Relaxed structures: F-43m GaP(100) on Fd-3m La2Sn2O7(100)

4 cells of GaP(100) on 1 of La2Sn2O7(100), with [01-1] along [011]; the film is strained by −1.5% and −1.5% in the plane and +1.5% along its normal. The learned potential PET-MAD placed the film on the substrate, for up to three pairs of terminations. DFT then relaxed up to 6 Å on each side of the interface, with the rest of the substrate held and the rest of the film rigid, and the same atoms of each slab alone.

The interface (28 Ga, 14 La, 49 O, 28 P and 14 Sn atoms), relaxed in r2SCAN+rVV10:
133
Lattice="7.5693 0 0 0 7.5693 0 0 0 50.4" pbc="T T F"
Sn 3.788 1.858 6.825
La 7.564 5.153 6.854
O 3.788 7.557 7.385
O 7.568 7.235 7.615
O 2.194 2.33 7.864
O 5.38 2.328 7.868
O 1.998 5.298 7.908
O 5.567 5.295 7.909
O 0 3.703 8.653
La 1.86 7.494 8.951
La 5.706 7.495 8.956
Sn 1.9 3.805 9.295
Sn 5.671 3.805 9.298
O 3.785 3.799 10.1
O 3.782 7.556 10.42
O 1.6 2.229 10.589
O 5.968 2.231 10.59
O 1.589 5.351 10.62
O 5.979 5.352 10.617
O 7.565 0.002 10.978
La 3.782 1.855 11.815
La 3.783 5.716 11.839
Sn -0.001 1.875 11.851
Sn 0 5.702 11.873
O 0 3.785 12.736
O 1.554 1.554 13.214
O 6.015 1.554 13.214
O 3.785 3.785 13.214
O 1.554 6.015 13.214
O 6.015 6.015 13.214
O 3.785 0 13.692
Sn 1.892 0 14.552
Sn 5.677 0 14.552
La 1.892 3.785 14.552
La 5.677 3.785 14.552
O 0 0 15.412
O 2.23 1.554 15.89
O 5.339 1.554 15.89
O 0 3.785 15.89
O 2.23 6.015 15.89
O 5.339 6.015 15.89
O 3.785 3.785 16.368
La 0 1.892 17.228
Sn 3.785 1.892 17.228
La 0 5.677 17.228
Sn 3.785 5.677 17.228
O 3.785 0 18.088
O 0 0 18.566
O 2.23 2.23 18.566
O 5.339 2.23 18.566
O 2.23 5.339 18.566
O 5.339 5.339 18.566
O 0 3.785 19.044
La 1.92 7.568 19.835
La 5.659 0.006 19.864
Sn 1.893 3.787 19.872
Sn 5.682 3.781 19.888
O 3.784 3.776 20.738
O 1.553 2.218 21.188
O 6.015 2.212 21.23
O 3.774 7.564 21.207
O 1.598 5.335 21.304
O 6.003 5.323 21.293
O 0.016 7.528 21.753
Sn 0.026 1.865 22.511
La 3.695 1.921 22.537
La 3.79 5.642 22.525
Sn 0.032 5.674 22.59
O 7.547 3.774 23.262
O 1.586 1.459 23.783
O 6.046 1.544 23.905
O 3.857 7.508 24.023
O 3.569 3.77 24.075
O 6.13 5.997 24.076
O 1.671 5.919 24.211
Ga 5.59 0.039 24.958
La 5.937 3.682 24.954
Sn 2.111 0.162 25.201
Ga 2.314 4.452 25.347
P 0.034 0.374 26.651
P 4.103 0.639 26.818
P 0.463 4.219 26.829
P 4.064 4.59 26.973
Ga 0.331 2.293 28.111
Ga 0.31 6.16 28.149
Ga 4.053 2.591 28.194
Ga 4.064 6.403 28.343
P 5.996 2.451 29.532
P 2.174 2.408 29.58
P 6.016 6.24 29.602
P 2.142 6.281 29.63
Ga 2.18 4.339 30.944
Ga 2.185 0.572 31.002
Ga 5.987 0.578 30.956
Ga 5.983 4.333 30.954
P 0.299 0.563 32.348
P 4.083 0.563 32.348
P 0.299 4.347 32.348
P 4.083 4.347 32.348
Ga 0.299 2.455 33.726
Ga 4.083 2.455 33.726
Ga 0.299 6.24 33.726
Ga 4.083 6.24 33.726
P 2.191 2.455 35.104
P 5.976 2.455 35.104
P 2.191 6.24 35.104
P 5.976 6.24 35.104
Ga 2.191 0.563 36.483
Ga 5.976 0.563 36.483
Ga 2.191 4.347 36.483
Ga 5.976 4.347 36.483
P 0.299 0.563 37.861
P 4.083 0.563 37.861
P 0.299 4.347 37.861
P 4.083 4.347 37.861
Ga 0.302 2.455 39.243
Ga 4.087 2.455 39.232
Ga 0.302 6.24 39.232
Ga 4.087 6.24 39.243
P 2.201 2.453 40.607
P 5.971 2.454 40.606
P 2.186 6.239 40.606
P 5.986 6.237 40.607
Ga 2.192 0.562 42.008
Ga 5.976 0.561 42.007
Ga 2.191 4.346 42.007
Ga 5.976 4.347 42.008
P 4.085 0.288 43.471
P 0.299 0.84 43.472
P 0.3 4.073 43.471
P 4.084 4.625 43.472
Ga 4.083 2.457 43.617
Ga 0.298 6.241 43.617

The slab of Fd-3m La2Sn2O7(100) alone (14 La, 49 O and 14 Sn atoms), relaxed in r2SCAN+rVV10:
77
Lattice="7.5693 0 0 0 7.5693 0 0 0 32" pbc="T T F"
Sn 3.788 1.858 6.958
La 7.564 5.153 6.987
O 3.788 7.557 7.518
O 7.568 7.235 7.748
O 2.194 2.33 7.997
O 5.38 2.328 8.001
O 1.998 5.298 8.041
O 5.567 5.295 8.042
O 0 3.703 8.786
La 1.86 7.494 9.084
La 5.706 7.495 9.089
Sn 1.9 3.805 9.428
Sn 5.671 3.805 9.431
O 3.785 3.799 10.233
O 3.782 7.556 10.553
O 1.6 2.229 10.722
O 5.968 2.231 10.723
O 1.589 5.351 10.752
O 5.979 5.352 10.75
O 7.565 0.002 11.111
La 3.782 1.855 11.948
Sn -0.001 1.875 11.983
Sn 0 5.702 12.006
La 3.783 5.716 11.972
O 0 3.785 12.869
O 1.554 1.554 13.347
O 6.015 1.554 13.347
O 3.785 3.785 13.347
O 1.554 6.015 13.347
O 6.015 6.015 13.347
O 3.785 0 13.825
Sn 1.892 0 14.685
Sn 5.677 0 14.685
La 1.892 3.785 14.685
La 5.677 3.785 14.685
O 0 0 15.545
O 2.23 1.554 16.023
O 5.339 1.554 16.023
O 0 3.785 16.023
O 2.23 6.015 16.023
O 5.339 6.015 16.023
O 3.785 3.785 16.501
La 0 1.892 17.361
Sn 3.785 1.892 17.361
La 0 5.677 17.361
Sn 3.785 5.677 17.361
O 3.785 0 18.221
O 0 0 18.699
O 2.23 2.23 18.699
O 5.339 2.23 18.699
O 2.23 5.339 18.699
O 5.339 5.339 18.699
O 0 3.785 19.177
La 5.555 0 19.918
Sn 5.682 3.785 20.016
La 1.933 0 20.081
Sn 1.911 3.784 20.058
O 3.825 3.785 20.915
O 6.062 2.099 21.241
O 6.062 5.47 21.241
O 3.807 0 21.386
O 1.551 2.208 21.389
O 1.551 5.361 21.388
O 0.569 0.001 22.485
Sn 7.512 1.94 22.654
Sn 7.513 5.63 22.654
La 3.894 1.937 22.87
La 3.895 5.633 22.871
O 7.487 3.785 23.224
O 5.964 1.747 23.971
O 5.965 5.822 23.971
O 3.402 0.001 24.214
O 4.118 3.785 24.248
Sn 1.493 0 24.494
O 1.118 1.871 24.501
O 1.12 5.697 24.5
La 6.15 3.784 25.077

The strained slab of F-43m GaP(100) alone (28 Ga and 28 P atoms), relaxed in r2SCAN+rVV10:
56
Lattice="7.5693 0 0 0 7.5693 0 0 0 30.24" pbc="T T F"
Ga 5.996 0.58 6.539
Ga 2.211 4.365 6.539
P 0.61 0.581 6.739
P 3.813 0.581 6.739
P 0.028 4.366 6.74
P 4.394 4.366 6.739
Ga 0.318 2.473 8.21
Ga 4.103 2.473 8.21
Ga 0.319 6.258 8.21
Ga 4.103 6.258 8.21
P 2.211 2.478 9.609
P 5.995 2.468 9.609
P 2.211 6.253 9.609
P 5.995 6.262 9.609
Ga 2.211 0.581 10.984
Ga 5.995 0.581 10.991
Ga 2.211 4.365 10.991
Ga 5.995 4.365 10.984
P 0.318 0.579 12.367
P 4.103 0.579 12.367
P 0.318 4.364 12.367
P 4.103 4.364 12.367
Ga 0.318 2.472 13.745
Ga 4.103 2.472 13.745
Ga 0.318 6.256 13.745
Ga 4.103 6.256 13.745
P 2.211 2.472 15.124
P 5.995 2.472 15.124
P 2.211 6.256 15.124
P 5.995 6.256 15.124
Ga 2.211 0.579 16.502
Ga 5.995 0.579 16.502
Ga 2.211 4.364 16.502
Ga 5.995 4.364 16.502
P 0.318 0.579 17.88
P 4.103 0.579 17.88
P 0.318 4.364 17.88
P 4.103 4.364 17.88
Ga 0.322 2.472 19.263
Ga 4.107 2.472 19.251
Ga 0.322 6.256 19.251
Ga 4.107 6.256 19.263
P 2.221 2.47 20.626
P 5.99 2.471 20.626
P 2.206 6.255 20.626
P 6.005 6.254 20.626
Ga 2.211 0.579 22.028
Ga 5.996 0.578 22.027
Ga 2.211 4.362 22.027
Ga 5.996 4.364 22.028
P 4.105 0.305 23.49
P 0.319 0.856 23.491
P 0.32 4.09 23.49
P 4.103 4.641 23.491
Ga 4.102 2.473 23.637
Ga 0.318 6.258 23.637

The interface (28 Ga, 14 La, 49 O, 28 P and 14 Sn atoms), relaxed in r2SCAN+rVV10:
133
Lattice="7.5693 0 0 0 7.5693 0 0 0 53.76" pbc="T T F"
Sn 3.788 1.858 7.309
La 7.564 5.153 7.338
O 3.788 7.557 7.869
O 7.568 7.235 8.099
O 2.194 2.33 8.348
O 5.38 2.328 8.352
O 1.998 5.298 8.392
O 5.567 5.295 8.393
O 0 3.703 9.137
La 1.86 7.494 9.434
La 5.706 7.495 9.44
Sn 1.9 3.805 9.779
Sn 5.671 3.805 9.781
O 3.785 3.799 10.584
O 3.782 7.556 10.903
O 1.6 2.229 11.072
O 5.968 2.231 11.074
O 1.589 5.351 11.103
O 5.979 5.352 11.101
O 7.565 0.002 11.462
Sn -0.001 1.875 12.334
La 3.782 1.855 12.299
La 3.783 5.716 12.323
Sn 0 5.702 12.356
O 0 3.785 13.22
O 1.554 1.554 13.698
O 6.015 1.554 13.698
O 3.785 3.785 13.698
O 1.554 6.015 13.698
O 6.015 6.015 13.698
O 3.785 0 14.176
Sn 1.892 0 15.036
Sn 5.677 0 15.036
La 1.892 3.785 15.036
La 5.677 3.785 15.036
O 0 0 15.896
O 2.23 1.554 16.374
O 5.339 1.554 16.374
O 0 3.785 16.374
O 2.23 6.015 16.374
O 5.339 6.015 16.374
O 3.785 3.785 16.852
La 0 1.892 17.712
Sn 3.785 1.892 17.712
La 0 5.677 17.712
Sn 3.785 5.677 17.712
O 3.785 0 18.572
O 0 0 19.05
O 2.23 2.23 19.05
O 5.339 2.23 19.05
O 2.23 5.339 19.05
O 5.339 5.339 19.05
O 0 3.785 19.528
La 1.935 0.003 20.327
Sn 1.901 3.785 20.33
La 5.641 0.003 20.369
Sn 5.675 3.785 20.381
O 3.777 3.785 21.241
O 1.58 2.246 21.689
O 1.573 5.328 21.675
O 5.987 5.362 21.744
O 3.776 0.011 21.797
O 5.982 2.216 21.769
O 7.543 0.012 22.126
Sn 0.034 5.707 22.945
Sn 0.041 1.875 22.963
La 3.683 1.99 23.085
La 3.678 5.593 23.072
O 7.463 3.792 23.691
O 1.542 6.181 24.233
O 1.536 1.492 24.307
O 4.3 3.798 24.351
O 6.059 6.27 24.505
O 6.088 1.279 24.603
O 3.949 7.568 24.86
P 5.5 7.535 25.357
La 6.134 3.818 25.555
Sn 1.832 0.016 25.654
P 1.457 4.261 26.784
Ga 4.84 2.683 28.083
Ga 5.109 5.637 28.149
Ga 1.319 5.906 28.355
Ga 1.193 2.901 28.557
P 3.266 6.342 29.576
P 6.932 6.363 29.574
P 3.14 2.474 29.73
P 6.773 2.504 29.654
Ga 6.947 0.633 31.029
Ga 3.168 4.449 31.015
Ga 6.942 4.449 30.991
Ga 3.17 0.586 31.065
P 1.264 0.624 32.422
P 5.065 0.622 32.43
P 1.264 4.43 32.397
P 5.06 4.428 32.406
Ga 1.269 2.526 33.787
Ga 5.054 2.526 33.787
Ga 1.269 6.311 33.787
Ga 5.054 6.311 33.787
P 3.161 2.526 35.166
P 6.946 2.526 35.166
P 3.161 6.311 35.166
P 6.946 6.311 35.166
Ga 3.161 0.634 36.544
Ga 6.946 0.634 36.544
Ga 3.161 4.418 36.544
Ga 6.946 4.418 36.544
P 1.269 0.634 37.922
P 5.054 0.634 37.922
P 1.269 4.418 37.922
P 5.054 4.418 37.922
Ga 1.269 2.526 39.301
Ga 5.054 2.526 39.301
Ga 1.269 6.311 39.301
Ga 5.054 6.311 39.301
P 3.161 2.524 40.687
P 6.945 2.524 40.657
P 3.161 6.309 40.657
P 6.945 6.308 40.687
Ga 3.161 0.606 42.048
Ga 6.945 0.658 42.047
Ga 3.16 4.443 42.047
Ga 6.946 4.39 42.048
P 1.267 0.634 43.444
P 5.053 0.631 43.446
P 1.268 4.416 43.446
P 5.052 4.418 43.444
Ga 1.714 2.523 44.758
Ga 4.605 2.525 44.751
Ga 0.821 6.309 44.751
Ga 5.499 6.308 44.758
P 3.163 2.515 46.457
P 6.948 6.3 46.457

The strained slab of F-43m GaP(100) alone (28 Ga and 28 P atoms), relaxed in r2SCAN+rVV10:
56
Lattice="7.5693 0 0 0 7.5693 0 0 0 33.6" pbc="T T F"
P 4.946 0.634 6.871
P 1.16 4.419 6.871
Ga 5.028 2.064 8.568
Ga 1.243 2.988 8.567
Ga 1.243 5.849 8.568
Ga 5.028 6.772 8.567
P 3.135 2.533 9.884
P 6.921 2.517 9.885
P 3.136 6.301 9.885
P 6.92 6.318 9.885
Ga 3.114 0.633 11.274
Ga 6.931 0.632 11.29
Ga 3.147 4.417 11.29
Ga 6.899 4.417 11.274
P 1.242 0.632 12.667
P 5.02 0.632 12.656
P 1.235 4.417 12.656
P 5.027 4.417 12.667
Ga 1.241 2.524 14.04
Ga 5.025 2.524 14.04
Ga 1.241 6.309 14.04
Ga 5.025 6.309 14.04
P 3.133 2.524 15.419
P 6.917 2.524 15.419
P 3.133 6.309 15.419
P 6.917 6.309 15.419
Ga 3.133 0.632 16.797
Ga 6.917 0.632 16.797
Ga 3.133 4.416 16.797
Ga 6.917 4.416 16.797
P 1.241 0.632 18.175
P 5.025 0.632 18.175
P 1.241 4.416 18.175
P 5.025 4.416 18.175
Ga 1.241 2.524 19.554
Ga 5.025 2.524 19.554
Ga 1.241 6.309 19.554
Ga 5.025 6.309 19.554
P 3.132 2.522 20.94
P 6.917 2.522 20.91
P 3.132 6.307 20.91
P 6.917 6.306 20.94
Ga 3.133 0.604 22.301
Ga 6.917 0.656 22.3
Ga 3.132 4.441 22.3
Ga 6.917 4.388 22.301
P 1.239 0.632 23.698
P 5.024 0.629 23.699
P 1.24 4.414 23.699
P 5.023 4.416 23.698
Ga 1.685 2.521 25.011
Ga 4.577 2.522 25.004
Ga 0.792 6.307 25.004
Ga 5.47 6.306 25.011
P 3.135 2.513 26.71
P 6.92 6.298 26.71

The interface (28 Ga, 14 La, 49 O, 28 P and 14 Sn atoms), relaxed in r2SCAN+rVV10:
133
Lattice="7.5693 0 0 0 7.5693 0 0 0 53.76" pbc="T T F"
O 2.099 5.888 7.037
O 5.457 5.877 7.029
La 7.564 5.438 7.875
Sn 3.781 5.92 8.046
O 3.782 0.034 9.229
O 7.566 7.157 9.381
O 2.341 5.162 9.517
O 5.231 5.166 9.517
O 0 3.719 9.969
La 1.871 7.433 10.601
La 5.694 7.432 10.602
Sn 1.823 3.87 10.909
Sn 5.745 3.87 10.906
O 3.784 3.662 11.636
O 1.549 2.185 11.998
O 6.021 2.187 11.998
O 3.783 7.54 12.107
O 1.559 5.381 12.192
O 6.011 5.38 12.191
O 7.566 0.009 12.623
Sn 0 1.873 13.43
La 3.784 1.853 13.405
Sn 0 5.726 13.497
La 3.785 5.713 13.464
O 0 3.785 14.306
O 1.554 1.554 14.784
O 6.015 1.554 14.784
O 3.785 3.785 14.784
O 1.554 6.015 14.784
O 6.015 6.015 14.784
O 3.785 0 15.262
Sn 1.892 0 16.122
Sn 5.677 0 16.122
La 1.892 3.785 16.122
La 5.677 3.785 16.122
O 0 0 16.982
O 2.23 1.554 17.46
O 5.339 1.554 17.46
O 0 3.785 17.46
O 2.23 6.015 17.46
O 5.339 6.015 17.46
O 3.785 3.785 17.939
La 0 1.892 18.799
Sn 3.785 1.892 18.799
La 0 5.677 18.799
Sn 3.785 5.677 18.799
O 3.785 0 19.659
O 0 0 20.137
O 2.23 2.23 20.137
O 5.339 2.23 20.137
O 2.23 5.339 20.137
O 5.339 5.339 20.137
O 0 3.785 20.615
Sn 5.635 3.788 21.432
Sn 1.916 3.781 21.484
La 1.933 7.565 21.506
La 5.635 7.566 21.451
O 3.78 3.785 22.299
O 5.981 2.224 22.724
O 5.971 5.333 22.789
O 3.811 7.545 22.814
O 1.59 2.22 22.891
O 1.622 5.33 22.924
O 0.102 7.553 23.281
Sn 7.481 1.933 24.014
Sn 7.515 5.609 24.035
La 3.887 1.917 24.275
La 3.881 5.644 24.326
O 0.077 3.759 24.924
O 6.12 1.44 25.369
O 4.242 3.773 25.491
O 6.351 6.073 25.575
O 3.808 0.012 25.681
Sn 5.491 7.529 26.802
La 6.035 3.775 26.976
O 5.057 5.805 27.748
O 5.989 1.521 27.918
Ga 3.936 5.66 29.268
Ga 7.219 1.527 29.369
P 3.734 3.449 29.716
P 7.524 3.734 29.782
P 3.653 0.205 29.899
P 7.53 6.969 29.89
Ga 1.871 3.596 31.191
Ga 5.586 3.604 31.21
Ga 1.816 7.371 31.304
Ga 5.581 7.366 31.266
P 1.796 1.728 32.641
P 5.61 1.715 32.639
P 1.853 5.457 32.649
P 5.603 5.471 32.653
Ga 3.702 1.704 34.006
Ga 7.492 1.713 34.025
Ga 3.721 5.477 34.033
Ga 7.514 5.48 34.01
P 3.715 3.594 35.405
P 7.5 3.594 35.405
P 3.715 7.378 35.405
P 7.5 7.378 35.405
Ga 1.823 3.594 36.783
Ga 5.608 3.594 36.783
Ga 1.823 7.378 36.783
Ga 5.608 7.378 36.783
P 1.823 1.701 38.161
P 5.608 1.701 38.161
P 1.823 5.486 38.161
P 5.608 5.486 38.161
Ga 3.715 1.701 39.54
Ga 7.5 1.701 39.54
Ga 3.715 5.486 39.54
Ga 7.5 5.486 39.54
P 3.715 3.594 40.918
P 7.5 3.594 40.918
P 3.715 7.378 40.918
P 7.5 7.378 40.918
Ga 1.823 3.597 42.3
Ga 5.608 3.597 42.289
Ga 1.823 7.382 42.289
Ga 5.608 7.382 42.3
P 1.822 1.696 43.663
P 5.606 1.711 43.664
P 1.821 5.496 43.664
P 5.607 5.481 43.663
Ga 3.715 1.702 45.065
Ga 7.498 1.702 45.064
Ga 3.714 5.486 45.064
Ga 7.5 5.487 45.065
P 0.208 3.594 46.529
P 3.441 3.595 46.528
P 3.992 7.379 46.529
P 7.226 7.38 46.528
Ga 5.609 3.593 46.675
Ga 1.825 7.378 46.675
